Relaxed crystal structures

Tl2BeSnTe4 (I-42m), relaxed in HSE06:
{"group": "I-42m", "cell": {"a": 8.607, "c": 6.834}, "sites": [["Tl", "4c", 0, 0.5, 0], ["Be", "2a", 0, 0, 0], ["Sn", "2b", 0, 0, 0.5], ["Te", "8i", 0.1642, 0.1642, 0.2221]]}

Tl2MgSnTe4 (I-42m), relaxed in HSE06:
{"group": "I-42m", "cell": {"a": 8.641, "c": 7.21}, "sites": [["Tl", "4c", 0, 0.5, 0], ["Mg", "2a", 0, 0, 0], ["Sn", "2b", 0, 0, 0.5], ["Te", "8i", 0.1755, 0.1755, 0.2576]]}

Tl2PbMgTe4 (I-42m), relaxed in HSE06:
{"group": "I-42m", "cell": {"a": 8.637, "c": 7.268}, "sites": [["Tl", "4c", 0, 0.5, 0], ["Mg", "2a", 0, 0, 0], ["Pb", "2b", 0, 0, 0.5], ["Te", "8i", 0.1796, 0.1796, 0.2482]]}

Tl2InGaTe4 (I-42m), relaxed in HSE06:
{"group": "I-42m", "cell": {"a": 8.615, "c": 7.1}, "sites": [["Tl", "4c", 0, 0.5, 0], ["In", "2a", 0, 0, 0], ["Ga", "2b", 0, 0, 0.5], ["Te", "8i", 0.1708, 0.1708, 0.2666]]}

Tl2LuInTe4 (I-42m), relaxed in HSE06:
{"group": "I-42m", "cell": {"a": 8.665, "c": 7.358}, "sites": [["Tl", "4c", 0, 0.5, 0], ["In", "2a", 0, 0, 0], ["Lu", "2b", 0, 0, 0.5], ["Te", "8i", 0.1799, 0.1799, 0.2392]]}

Tl2CaSnTe4 (I-42m), relaxed in HSE06:
{"group": "I-42m", "cell": {"a": 8.516, "c": 7.719}, "sites": [["Tl", "4c", 0, 0.5, 0], ["Ca", "2a", 0, 0, 0], ["Sn", "2b", 0, 0, 0.5], ["Te", "8i", 0.1838, 0.1838, 0.2842]]}

Tl2SrSnTe4 (I-42m), relaxed in HSE06:
{"group": "I-42m", "cell": {"a": 8.38, "c": 8.09}, "sites": [["Tl", "4c", 0, 0.5, 0], ["Sr", "2a", 0, 0, 0], ["Sn", "2b", 0, 0, 0.5], ["Te", "8i", 0.1894, 0.1894, 0.2982]]}
